Relaxed structures from a DFT study of a free-standing 1.1 nm thick (100) film of CoSi (P213); 20 atomic layers, both faces Co/Si-terminated and cut 1.32 Å above the next Co/Si layer

They can include metastable forms, forms that only their symmetry keeps from distorting, and reference structures, such as a clean host or a free molecule. Many lattices were held, and may come from another functional.

A film (10 Co and 10 Si atoms), relaxed in PBEsol:
20
Lattice="4.3833 0 0 0 4.3833 0 0 0 25.1" pbc="T T F"
Si 2.991 0.593 7.502
Co 3.632 2.752 7.673
Si 0.762 1.522 8.722
Co 1.533 3.757 8.822
Si 3.694 3.701 9.679
Co 2.798 1.557 9.762
Co 0.635 0.657 10.973
Si 1.486 2.897 11.035
Si 2.882 0.685 11.87
Co 3.743 2.83 11.916
Si 0.69 1.506 13.23
Co 1.551 3.745 13.184
Co 2.827 1.534 14.127
Si 3.678 3.678 14.065
Co 0.606 0.635 15.338
Si 1.502 2.874 15.421
Co 3.724 2.818 16.278
Si 2.953 0.67 16.378
Co 1.44 3.823 17.427
Si 0.8 1.599 17.598

A film (10 Co and 10 Si atoms), relaxed in r2SCAN:
20
Lattice="4.3833 0 0 0 4.3833 0 0 0 25.1" pbc="T T F"
Si 2.993 0.582 7.506
Co 3.631 2.738 7.671
Si 0.759 1.52 8.724
Co 1.532 3.759 8.83
Si 3.695 3.705 9.675
Co 2.796 1.564 9.76
Co 0.636 0.657 10.974
Si 1.488 2.897 11.039
Si 2.882 0.683 11.87
Co 3.744 2.829 11.915
Si 0.69 1.509 13.23
Co 1.553 3.746 13.185
Co 2.827 1.535 14.126
Si 3.68 3.678 14.061
Co 0.604 0.628 15.34
Si 1.503 2.87 15.425
Co 3.724 2.816 16.27
Si 2.95 0.672 16.376
Co 1.439 3.837 17.429
Si 0.801 1.61 17.594

A film (10 Co and 10 Si atoms, net moment 0.5 μB), relaxed in r2SCAN:
20
Lattice="4.3833 0 0 0 4.3833 0 0 0 25.1" pbc="T T F"
Si 3.056 0.578 7.453
Co 3.62 2.755 7.606
Si 0.764 1.531 8.69
Co 1.54 3.777 8.824
Si 3.705 3.707 9.641
Co 2.793 1.56 9.785
Co 0.616 0.649 10.976
Si 1.484 2.898 11.018
Si 2.87 0.682 11.871
Co 3.761 2.824 11.911
Si 0.675 1.512 13.25
Co 1.538 3.752 13.169
Co 2.819 1.55 14.115
Si 3.66 3.688 14.082
Co 0.587 0.63 15.34
Si 1.501 2.858 15.446
Co 3.721 2.809 16.307
Si 2.925 0.671 16.377
Co 1.426 3.799 17.495
Si 0.866 1.6 17.647
